Relaxed crystal structures

Mg5Zr2Rh3 (P4/mmm), relaxed in r2SCAN:
{"group": "P4/mmm", "cell": {"a": 3.247, "c": 18.093}, "sites": [["Rh", "1c", 0.5, 0.5, 0], ["Zr", "2g", 0, 0, 0.0936], ["Rh", "2h", 0.5, 0.5, 0.1768], ["Mg", "2g", 0, 0, 0.2661], ["Mg", "2h", 0.5, 0.5, 0.3834], ["Mg", "1b", 0, 0, 0.5]]}
